Relaxed structures from a DFT study of Si on Ti's site at the prismatic ⟨a⟩ edge dislocation in Ti (P63/mmc)

They can include metastable forms and reference structures, such as a clean host or a free molecule. Learned potentials proposed many of the starting structures, and made any amorphous part.

The defect in the dipole's cell (SiTi647), relaxed in PBEsol with the first 422 atoms held:
648
Lattice="39.0903 0 0 1.3669 30.2865 0 0 0 9.1859" pbc="T T T"
Ti 32.385 1.411 0.001
Ti 23.411 1.481 0.001
Ti 35.373 1.464 0.001
Ti 38.375 1.549 0.001
Ti 20.424 1.571 0.001
Ti 2.349 1.72 0.001
Ti 17.387 1.731 0.001
Ti 5.351 1.794 0.001
Ti 8.366 1.8 0.001
Ti 11.387 1.804 0.001
Ti 14.396 1.802 0.001
Ti 24.913 3.932 0.001
Ti 27.893 3.876 0.001
Ti 30.874 3.868 0.001
Ti 33.861 3.909 0.001
Ti 21.937 4.013 0.001
Ti 36.849 3.979 0.001
Ti 0.764 4.079 0.001
Ti 18.945 4.115 0.001
Ti 3.854 4.269 0.001
Ti 6.862 4.295 0.001
Ti 9.87 4.295 0.001
Ti 12.877 4.305 0.001
Ti 15.878 4.289 0.001
Ti 26.432 6.398 0.001
Ti 29.382 6.362 0.001
Ti 32.337 6.375 0.001
Ti 35.302 6.436 0.001
Ti 23.477 6.478 0.001
Ti 38.282 6.525 0.001
Ti 2.228 6.642 0.002
Ti 20.506 6.574 0.001
Ti 17.483 6.685 0.001
Ti 5.391 6.898 0.001
Ti 8.375 6.884 0.002
Ti 11.351 6.891 0.001
Ti 14.333 6.92 0.001
Ti 27.943 8.894 0.002
Ti 30.827 8.877 0.002
Ti 33.71 8.913 0.002
Ti 25.071 8.961 0.001
Ti 36.578 9 0.001
Ti 22.211 9.059 0.001
Ti 39.423 9.109 0.001
Ti 19.377 9.171 0.001
Ti 3.113 9.296 0.001
Ti 16.602 9.344 0.001
Ti 5.839 9.607 0.001
Ti 8.523 9.632 0
Ti 11.192 9.638 0.001
Ti 13.875 9.627 0
Ti 35.054 11.508 0.001
Ti 37.869 11.627 0.001
Ti 1.561 11.802 0.001
Ti 18.141 11.864 0.001
Ti 4.327 12.024 0.001
Ti 15.372 12.058 0
Ti 7.117 12.158 0
Ti 9.85 12.176 0
Ti 12.583 12.172 0
Ti 39.161 14.312 0.001
Ti 2.85 14.49 0
Ti 16.836 14.532 0
Ti 5.649 14.619 0
Ti 14.035 14.642 0
Ti 8.451 14.713 0
Ti 11.234 14.721 0
Ti 1.383 16.986 0.001
Ti 4.19 17.102 0
Ti 15.478 17.134 0
Ti 7.008 17.199 0
Ti 12.66 17.216 0
Ti 9.834 17.254 0
Ti 2.712 19.585 0
Ti 5.546 19.679 0
Ti 8.393 19.742 0
Ti 14.098 19.705 0
Ti 11.25 19.751 0
Ti 1.205 22.046 0.001
Ti 4.048 22.139 0
Ti 6.919 22.209 0
Ti 9.806 22.24 0
Ti 12.693 22.23 0
Ti 15.567 22.177 0
Ti 2.381 24.583 0.001
Ti 17.145 24.63 0.001
Ti 5.343 24.656 0.001
Ti 8.299 24.703 0.001
Ti 11.252 24.716 0.001
Ti 14.201 24.69 0
Ti 39.858 26.967 0.001
Ti 3.774 27.076 0.001
Ti 6.763 27.138 0.001
Ti 15.732 27.129 0.001
Ti 9.754 27.17 0.001
Ti 12.748 27.167 0.001
Ti 38.268 29.313 0.001
Ti 2.236 29.48 0.001
Ti 20.234 29.476 0.001
Ti 5.241 29.573 0.001
Ti 8.236 29.614 0.001
Ti 11.249 29.623 0.001
Ti 14.257 29.614 0.001
Ti 17.243 29.571 0.001
Ti 33.896 0.686 2.298
Ti 36.899 0.769 2.298
Ti 0.867 0.935 2.298
Ti 18.854 0.921 2.297
Ti 3.864 1.004 2.298
Ti 6.856 1.041 2.298
Ti 9.875 1.048 2.298
Ti 12.889 1.037 2.298
Ti 15.872 0.995 2.297
Ti 26.385 3.129 2.298
Ti 29.379 3.104 2.298
Ti 32.376 3.125 2.298
Ti 23.403 3.187 2.298
Ti 35.368 3.178 2.298
Ti 20.412 3.292 2.297
Ti 38.373 3.281 2.298
Ti 2.346 3.454 2.298
Ti 5.339 3.489 2.298
Ti 8.357 3.471 2.298
Ti 11.383 3.473 2.298
Ti 14.395 3.491 2.297
Ti 17.376 3.454 2.297
Ti 24.949 5.619 2.298
Ti 27.9 5.572 2.298
Ti 30.854 5.567 2.298
Ti 33.814 5.604 2.298
Ti 22 5.694 2.297
Ti 36.776 5.669 2.298
Ti 0.678 5.772 2.298
Ti 19.022 5.796 2.297
Ti 3.771 5.925 2.298
Ti 6.843 5.861 2.298
Ti 9.865 5.852 2.298
Ti 12.887 5.869 2.298
Ti 15.95 5.94 2.297
Ti 29.377 8.042 2.298
Ti 23.627 8.146 2.298
Ti 26.494 8.072 2.298
Ti 32.266 8.056 2.298
Ti 35.148 8.111 2.298
Ti 20.787 8.239 2.297
Ti 38.002 8.199 2.298
Ti 1.756 8.311 2.298
Ti 7.156 8.42 2.299
Ti 9.861 8.409 2.297
Ti 12.566 8.43 2.298
Ti 17.958 8.35 2.297
Ti 4.507 8.522 2.297
Ti 15.214 8.545 2.297
Ti 33.66 10.571 2.298
Ti 22.278 10.708 2.297
Ti 36.501 10.655 2.298
Ti 19.467 10.822 2.297
Ti 39.325 10.765 2.298
Ti 3.027 10.933 2.298
Ti 8.491 11.031 2.296
Ti 11.216 11.036 2.297
Ti 16.682 10.976 2.297
Ti 5.783 11.106 2.297
Ti 13.925 11.126 2.296
Ti 37.844 13.247 2.298
Ti 1.539 13.408 2.297
Ti 18.159 13.468 2.297
Ti 4.312 13.583 2.297
Ti 15.382 13.616 2.296
Ti 7.101 13.678 2.296
Ti 9.845 13.676 2.296
Ti 12.59 13.691 2.296
Ti 39.16 15.911 2.297
Ti 2.842 16.089 2.297
Ti 16.836 16.133 2.297
Ti 5.642 16.208 2.297
Ti 14.029 16.231 2.296
Ti 8.444 16.283 2.297
Ti 11.225 16.29 2.296
Ti 1.352 18.601 2.297
Ti 4.16 18.729 2.297
Ti 6.988 18.82 2.297
Ti 12.653 18.835 2.297
Ti 15.484 18.76 2.297
Ti 9.82 18.866 2.297
Ti 2.621 21.239 2.297
Ti 5.482 21.335 2.297
Ti 8.358 21.395 2.297
Ti 11.242 21.402 2.297
Ti 14.12 21.357 2.297
Ti 39.953 23.716 2.297
Ti 3.851 23.811 2.297
Ti 15.668 23.847 2.297
Ti 6.816 23.886 2.297
Ti 9.772 23.919 2.297
Ti 12.721 23.905 2.297
Ti 38.375 26.168 2.297
Ti 2.291 26.268 2.297
Ti 5.279 26.346 2.297
Ti 17.201 26.312 2.297
Ti 8.265 26.399 2.297
Ti 11.247 26.414 2.297
Ti 14.226 26.38 2.297
Ti 36.784 28.528 2.297
Ti 39.85 28.698 2.297
Ti 3.764 28.789 2.297
Ti 6.75 28.849 2.297
Ti 15.731 28.833 2.297
Ti 18.706 28.764 2.297
Ti 9.744 28.885 2.297
Ti 12.745 28.879 2.297
Ti 32.385 1.41 4.594
Ti 23.411 1.481 4.594
Ti 35.373 1.464 4.594
Ti 38.375 1.549 4.594
Ti 20.424 1.571 4.594
Ti 2.349 1.72 4.594
Ti 17.387 1.73 4.594
Ti 5.351 1.794 4.594
Ti 8.366 1.8 4.594
Ti 11.387 1.803 4.594
Ti 14.396 1.802 4.594
Ti 24.913 3.932 4.594
Ti 27.893 3.875 4.594
Ti 30.874 3.868 4.594
Ti 33.861 3.909 4.594
Ti 21.937 4.013 4.594
Ti 36.849 3.979 4.594
Ti 0.764 4.079 4.594
Ti 18.945 4.115 4.594
Ti 3.854 4.269 4.594
Ti 6.862 4.295 4.594
Ti 9.87 4.295 4.594
Ti 12.877 4.305 4.594
Ti 15.878 4.289 4.594
Ti 26.432 6.398 4.594
Ti 29.382 6.362 4.594
Ti 32.337 6.375 4.594
Ti 35.302 6.436 4.594
Ti 23.477 6.478 4.594
Ti 38.282 6.525 4.594
Ti 2.228 6.642 4.595
Ti 20.506 6.574 4.594
Ti 17.483 6.685 4.594
Ti 5.39 6.898 4.594
Ti 8.375 6.884 4.595
Ti 11.351 6.89 4.594
Ti 14.332 6.92 4.594
Ti 27.943 8.894 4.594
Ti 30.827 8.877 4.595
Ti 33.71 8.913 4.595
Ti 25.071 8.961 4.594
Ti 36.578 9 4.594
Ti 22.211 9.059 4.594
Ti 39.423 9.109 4.594
Ti 19.377 9.171 4.594
Ti 3.113 9.296 4.594
Ti 16.602 9.344 4.594
Ti 5.839 9.607 4.594
Ti 8.523 9.632 4.593
Ti 11.192 9.638 4.594
Ti 13.875 9.628 4.593
Ti 35.054 11.508 4.594
Ti 37.869 11.626 4.594
Ti 1.561 11.802 4.594
Ti 18.142 11.864 4.594
Ti 4.327 12.024 4.593
Ti 15.372 12.058 4.593
Ti 7.117 12.158 4.593
Ti 9.85 12.176 4.593
Ti 12.583 12.172 4.593
Ti 39.161 14.313 4.594
Ti 2.85 14.49 4.593
Ti 16.836 14.532 4.593
Ti 5.649 14.619 4.593
Ti 14.035 14.642 4.593
Ti 8.451 14.714 4.593
Ti 11.234 14.721 4.593
Ti 1.383 16.986 4.594
Ti 4.19 17.102 4.593
Ti 15.478 17.134 4.593
Ti 7.008 17.199 4.593
Ti 12.66 17.216 4.593
Ti 9.834 17.254 4.593
Ti 2.712 19.585 4.593
Ti 5.546 19.679 4.593
Ti 8.393 19.742 4.593
Ti 14.098 19.705 4.593
Ti 11.25 19.751 4.593
Ti 1.205 22.046 4.594
Ti 4.048 22.139 4.593
Ti 6.919 22.209 4.593
Ti 9.806 22.24 4.593
Ti 12.693 22.23 4.593
Ti 15.567 22.177 4.593
Ti 2.381 24.582 4.593
Ti 17.145 24.63 4.593
Ti 5.343 24.656 4.594
Ti 8.299 24.703 4.593
Ti 11.252 24.716 4.593
Ti 14.201 24.69 4.593
Ti 39.858 26.967 4.594
Ti 3.774 27.076 4.594
Ti 6.763 27.138 4.594
Ti 15.732 27.129 4.594
Ti 9.754 27.17 4.594
Ti 12.748 27.167 4.594
Ti 38.268 29.313 4.594
Ti 2.236 29.48 4.594
Ti 20.234 29.476 4.594
Ti 5.241 29.573 4.594
Ti 8.236 29.614 4.594
Ti 11.249 29.623 4.594
Ti 14.257 29.615 4.594
Ti 17.243 29.571 4.594
Ti 33.896 0.685 6.891
Ti 36.899 0.769 6.89
Ti 0.867 0.935 6.891
Ti 18.854 0.92 6.89
Ti 3.864 1.004 6.89
Ti 6.856 1.041 6.891
Ti 9.875 1.048 6.891
Ti 12.889 1.037 6.89
Ti 15.872 0.995 6.89
Ti 26.385 3.129 6.891
Ti 29.379 3.104 6.891
Ti 32.376 3.125 6.891
Ti 23.403 3.187 6.89
Ti 35.368 3.178 6.891
Ti 20.412 3.292 6.89
Ti 38.373 3.281 6.891
Ti 2.346 3.454 6.891
Ti 5.339 3.489 6.891
Ti 8.357 3.471 6.891
Ti 11.383 3.473 6.891
Ti 14.395 3.491 6.89
Ti 17.376 3.454 6.89
Ti 24.949 5.619 6.891
Ti 27.901 5.572 6.891
Ti 30.854 5.567 6.891
Ti 33.814 5.604 6.891
Ti 22 5.694 6.89
Ti 36.776 5.669 6.891
Ti 0.678 5.773 6.891
Ti 19.022 5.796 6.89
Ti 3.771 5.925 6.891
Ti 6.843 5.861 6.89
Ti 9.865 5.852 6.891
Ti 12.887 5.869 6.891
Ti 15.95 5.94 6.89
Ti 29.377 8.042 6.891
Ti 23.627 8.146 6.891
Ti 26.494 8.072 6.891
Ti 32.266 8.056 6.891
Ti 35.148 8.111 6.891
Ti 20.787 8.239 6.89
Ti 38.002 8.199 6.891
Ti 1.756 8.311 6.891
Ti 7.156 8.42 6.893
Ti 9.861 8.409 6.89
Ti 12.566 8.43 6.89
Ti 17.958 8.35 6.89
Ti 4.507 8.522 6.89
Ti 15.214 8.545 6.89
Ti 33.66 10.571 6.891
Ti 22.278 10.708 6.89
Ti 36.501 10.655 6.891
Ti 19.467 10.822 6.89
Ti 39.325 10.765 6.891
Ti 3.027 10.933 6.891
Ti 8.491 11.031 6.889
Ti 11.216 11.037 6.89
Ti 16.682 10.977 6.89
Ti 5.783 11.106 6.89
Ti 13.925 11.126 6.889
Ti 37.844 13.247 6.891
Ti 1.539 13.408 6.89
Ti 18.159 13.468 6.89
Ti 4.312 13.583 6.89
Ti 15.382 13.616 6.889
Ti 7.101 13.678 6.889
Ti 9.845 13.676 6.89
Ti 12.59 13.691 6.889
Ti 39.16 15.911 6.89
Ti 2.842 16.089 6.89
Ti 16.835 16.133 6.89
Ti 5.642 16.209 6.89
Ti 14.029 16.231 6.89
Ti 8.444 16.283 6.89
Ti 11.226 16.29 6.89
Ti 1.352 18.601 6.89
Ti 4.16 18.729 6.89
Ti 6.988 18.82 6.89
Ti 12.653 18.835 6.89
Ti 15.484 18.76 6.89
Ti 9.82 18.866 6.89
Ti 2.621 21.239 6.89
Ti 5.482 21.335 6.89
Ti 8.358 21.395 6.89
Ti 11.242 21.402 6.89
Ti 14.12 21.357 6.89
Ti 39.953 23.716 6.89
Ti 3.851 23.811 6.89
Ti 15.668 23.847 6.89
Ti 6.816 23.886 6.89
Ti 9.772 23.919 6.89
Ti 12.721 23.905 6.89
Ti 38.375 26.168 6.89
Ti 2.291 26.268 6.89
Ti 5.279 26.346 6.89
Ti 17.201 26.312 6.89
Ti 8.265 26.399 6.89
Ti 11.247 26.414 6.89
Ti 14.226 26.38 6.89
Ti 36.784 28.528 6.89
Ti 39.85 28.698 6.89
Ti 3.764 28.789 6.89
Ti 6.75 28.849 6.89
Ti 15.731 28.832 6.89
Ti 18.706 28.764 6.89
Ti 9.744 28.885 6.89
Ti 12.745 28.879 6.89
Ti 26.392 1.417 0.001
Ti 29.388 1.385 0.002
Ti 29.386 11.424 0.002
Ti 32.222 11.44 0.001
Ti 26.556 11.483 0.003
Ti 23.732 11.577 0.001
Ti 20.92 11.695 0.001
Ti 27.994 14.019 0.004
Ti 30.777 13.991 -0.001
Ti 33.588 14.034 0.004
Ti 25.198 14.111 -0.001
Ti 36.387 14.142 0.002
Ti 22.393 14.213 0.004
Ti 19.62 14.38 0.002
Ti 26.64 16.646 0.016
Ti 29.389 16.609 0.014
Ti 23.839 16.721 0
Ti 34.924 16.656 0.002
Ti 37.692 16.823 -0.001
Ti 18.285 17.035 0
Ti 33.465 19.14 0.004
Ti 19.748 19.528 0.001
Ti 38.987 19.469 0.002
Ti 16.929 19.627 0.001
Ti 34.703 21.735 0.021
Ti 24.063 21.844 0.008
Ti 29.382 21.822 0.021
Ti 32.049 21.864 0.013
Ti 37.45 21.935 0.003
Ti 21.26 21.995 0.003
Ti 18.424 22.096 0.002
Ti 26.252 24.347 0.014
Ti 23.123 24.424 0.003
Ti 29.282 24.39 0.004
Ti 20.114 24.545 0
Ti 38.479 24.479 0.003
Ti 24.751 26.786 0.001
Ti 30.775 26.788 0.006
Ti 33.814 26.784 0
Ti 36.802 26.797 -0.001
Ti 21.722 26.93 0.001
Ti 18.718 27.054 0.001
Ti 29.252 29.222 0
Ti 32.276 29.219 0.001
Ti 23.269 29.319 0.001
Ti 26.253 29.254 0.001
Ti 35.278 29.257 0.001
Ti 28.042 19.28 0.066
Ti 24.875 0.683 2.297
Ti 27.873 0.654 2.298
Ti 30.894 0.655 2.297
Ti 21.883 0.763 2.297
Ti 30.805 10.537 2.298
Ti 25.108 10.615 2.297
Ti 27.95 10.551 2.298
Ti 29.374 13.046 2.297
Ti 26.55 13.111 2.297
Ti 32.201 13.067 2.298
Ti 35.029 13.138 2.298
Ti 23.746 13.207 2.297
Ti 20.938 13.312 2.297
Ti 27.98 15.617 2.297
Ti 30.77 15.561 2.297
Ti 33.576 15.633 2.298
Ti 25.182 15.708 2.297
Ti 36.378 15.743 2.298
Ti 22.386 15.824 2.297
Ti 19.613 15.988 2.297
Ti 32.111 18.094 2.297
Ti 26.634 18.245 2.297
Ti 29.369 18.176 2.297
Ti 34.899 18.22 2.297
Ti 23.858 18.313 2.297
Ti 37.659 18.421 2.297
Ti 21.092 18.511 2.297
Ti 18.302 18.658 2.297
Ti 30.61 20.648 2.299
Ti 33.334 20.647 2.297
Si 28.032 20.728 2.295
Ti 25.443 20.763 2.296
Ti 36.091 20.916 2.297
Ti 22.666 21.036 2.297
Ti 38.87 21.121 2.297
Ti 19.847 21.174 2.297
Ti 16.99 21.278 2.297
Ti 27.832 23.358 2.297
Ti 30.848 23.426 2.297
Ti 33.781 23.373 2.298
Ti 24.701 23.495 2.298
Ti 36.911 23.6 2.297
Ti 21.629 23.657 2.297
Ti 18.634 23.762 2.297
Ti 26.258 25.98 2.298
Ti 29.254 25.976 2.297
Ti 32.293 25.993 2.298
Ti 35.291 25.986 2.297
Ti 23.201 26.101 2.297
Ti 20.186 26.223 2.297
Ti 24.734 28.509 2.297
Ti 27.738 28.467 2.297
Ti 30.757 28.475 2.297
Ti 33.787 28.477 2.297
Ti 21.701 28.658 2.297
Ti 28.043 19.282 4.525
Ti 26.392 1.417 4.595
Ti 29.388 1.386 4.594
Ti 29.386 11.425 4.593
Ti 32.222 11.44 4.595
Ti 26.556 11.483 4.593
Ti 23.732 11.577 4.594
Ti 20.92 11.694 4.594
Ti 27.995 14.019 4.59
Ti 30.777 13.991 4.596
Ti 33.588 14.034 4.591
Ti 25.198 14.111 4.596
Ti 36.387 14.142 4.594
Ti 22.393 14.213 4.591
Ti 19.62 14.38 4.593
Ti 26.64 16.646 4.579
Ti 29.389 16.61 4.58
Ti 32.143 16.558 4.597
Ti 23.839 16.722 4.595
Ti 34.924 16.656 4.593
Ti 37.692 16.823 4.595
Ti 21.073 16.896 4.596
Ti 18.285 17.035 4.594
Ti 33.465 19.14 4.591
Ti 25.276 19.191 4.624
Ti 30.79 19.177 4.613
Ti 36.206 19.308 4.601
Ti 22.54 19.389 4.596
Ti 19.748 19.527 4.594
Ti 38.987 19.469 4.592
Ti 16.929 19.627 4.593
Ti 34.704 21.735 4.575
Ti 24.063 21.844 4.586
Ti 26.729 21.766 4.616
Ti 29.382 21.825 4.571
Ti 32.05 21.864 4.579
Ti 37.45 21.935 4.592
Ti 21.26 21.995 4.591
Ti 18.424 22.096 4.592
Ti 26.253 24.346 4.581
Ti 35.378 24.335 4.6
Ti 23.123 24.425 4.592
Ti 29.282 24.391 4.59
Ti 32.325 24.419 4.598
Ti 20.114 24.545 4.595
Ti 38.48 24.479 4.59
Ti 24.751 26.786 4.594
Ti 27.747 26.783 4.598
Ti 30.774 26.788 4.589
Ti 33.814 26.784 4.595
Ti 36.802 26.796 4.595
Ti 21.722 26.93 4.594
Ti 18.718 27.054 4.593
Ti 29.252 29.223 4.595
Ti 32.276 29.219 4.594
Ti 23.269 29.32 4.594
Ti 26.253 29.254 4.593
Ti 35.278 29.257 4.594
Ti 24.875 0.68 6.89
Ti 27.876 0.653 6.891
Ti 30.892 0.653 6.891
Ti 21.883 0.762 6.89
Ti 27.949 10.545 6.891
Ti 30.805 10.535 6.891
Ti 25.108 10.613 6.89
Ti 29.374 13.037 6.89
Ti 26.551 13.099 6.89
Ti 32.205 13.067 6.891
Ti 35.028 13.137 6.891
Ti 23.741 13.206 6.89
Ti 20.938 13.312 6.89
Ti 27.975 15.588 6.89
Ti 30.758 15.563 6.891
Ti 33.578 15.619 6.891
Ti 25.193 15.71 6.89
Ti 36.379 15.74 6.891
Ti 22.388 15.811 6.89
Ti 19.61 15.984 6.89
Ti 29.359 18.107 6.89
Ti 32.128 18.093 6.89
Ti 26.661 18.152 6.89
Ti 34.905 18.209 6.89
Ti 23.841 18.301 6.89
Ti 37.666 18.426 6.89
Ti 21.082 18.51 6.89
Ti 18.299 18.658 6.89
Ti 28.075 20.623 6.889
Ti 30.73 20.647 6.891
Ti 33.385 20.628 6.89
Ti 25.377 20.785 6.89
Ti 36.085 20.948 6.89
Ti 22.651 21.035 6.89
Ti 38.866 21.118 6.89
Ti 19.842 21.177 6.89
Ti 16.99 21.278 6.89
Ti 33.754 23.34 6.89
Ti 27.811 23.374 6.89
Ti 30.781 23.379 6.89
Ti 24.725 23.49 6.891
Ti 36.934 23.606 6.89
Ti 21.629 23.656 6.89
Ti 18.631 23.761 6.89
Ti 26.252 25.965 6.89
Ti 29.269 25.963 6.89
Ti 32.28 25.98 6.89
Ti 35.283 25.983 6.89
Ti 23.2 26.097 6.89
Ti 20.185 26.224 6.89
Ti 24.736 28.507 6.89
Ti 27.736 28.467 6.89
Ti 30.758 28.466 6.89
Ti 33.785 28.474 6.89
Ti 21.702 28.658 6.89
Ti 32.143 16.559 9.184
Ti 21.073 16.896 9.184
Ti 25.276 19.19 9.157
Ti 30.79 19.176 9.168
Ti 36.206 19.308 9.18
Ti 22.541 19.389 9.184
Ti 26.729 21.767 9.158
Ti 35.378 24.335 9.18
Ti 32.327 24.419 9.184
Ti 27.747 26.783 9.183
